Relaxed structures: In0.6875Ga0.3125As/In0.1875Al0.8125As0.75Sb0.25 on In0.75Al0.25As(001)

Each layer is strained to the substrate's lattice, and an alloy is one quasirandom cell.

A superlattice of the two layers (Al19As42Ga6In23Sb6), relaxed in r2SCAN:
96
Lattice="8.4584 0 0 0 8.4584 0 0 0 34.9761" pbc="T T T"
In 0.037 4.275 0.668
Ga 4.226 8.321 0.723
In 0.002 8.404 0.68
In 4.198 4.361 0.751
As 6.244 8.41 2.147
As 6.368 4.246 2.189
As 2.214 8.4 2.167
As 2.094 4.261 2.266
In 2.16 2.091 3.718
In 6.301 2.105 3.697
In 6.33 6.329 3.738
In 2.137 6.349 3.808
As 8.454 2.096 5.212
As 4.237 2.212 5.336
As 4.264 6.24 5.336
As 8.435 6.353 5.259
In 8.429 0 6.774
Ga 4.253 4.241 6.777
In 8.435 4.223 6.772
In 4.255 8.447 6.757
As 2.223 4.319 8.187
As 2.119 8.366 8.246
As 6.336 0.007 8.334
As 6.236 4.221 8.275
In 2.153 2.121 9.642
Ga 6.301 2.112 9.647
Ga 2.155 6.341 9.625
Ga 6.31 6.346 9.633
As 0.001 6.323 10.91
As 8.355 2.135 10.987
As 4.235 6.434 11.035
As 4.329 2.023 11.112
In 4.266 4.244 12.513
In 8.42 4.248 12.509
Ga 4.254 8.448 12.508
In 8.443 8.442 12.476
As 2.212 0.018 13.915
As 2.115 4.213 13.979
As 6.254 8.455 13.961
As 6.342 4.23 14.085
In 2.134 2.115 15.527
In 2.148 6.347 15.461
In 6.314 6.378 15.548
In 6.324 2.081 15.581
As 0.029 6.352 17.002
As 0.023 2.12 17.111
As 4.202 6.34 17.09
As 4.205 2.129 17.156
Al 0.095 8.415 18.34
Al 0.004 4.291 18.385
Al 4.127 8.437 18.397
Al 4.225 4.266 18.456
As 2.089 4.348 19.737
As 6.371 4.347 19.767
As 2.088 8.335 19.767
Sb 6.363 8.371 19.799
In 2.035 2.121 21.142
Al 2.097 6.326 21.231
In 6.453 2.221 21.312
Al 6.358 6.248 21.345
As 4.192 6.317 22.641
As 0.036 6.32 22.666
As 0.081 2.124 22.874
Sb 4.179 2.12 22.853
Al 0.103 4.275 24.106
Al 0.089 8.402 24.089
Al 4.122 4.381 24.176
Al 4.137 8.289 24.157
As 2.093 4.362 25.534
As 2.094 8.328 25.538
Sb 6.357 4.25 25.607
Sb 6.358 8.436 25.614
In 2.115 2.135 26.961
Al 2.094 6.327 26.991
Al 6.342 2.12 27.178
Al 6.359 6.34 27.181
As 0.055 6.322 28.408
As 4.172 6.329 28.392
As 4.261 2.14 28.531
As 8.424 2.145 28.538
Al 0.104 8.409 29.734
Al 4.119 8.42 29.745
Al 0.016 4.297 29.848
Al 4.211 4.285 29.833
Sb 6.349 8.348 31.147
As 2.119 4.347 31.188
As 6.337 4.375 31.168
As 2.103 8.341 31.151
In 2.06 2.101 32.572
In 6.414 2.205 32.642
Al 2.125 6.357 32.655
Al 6.329 6.273 32.751
As 0.021 6.334 34.007
As 4.205 6.417 34.09
As 0.029 2.118 34.189
Sb 4.213 2.036 34.273
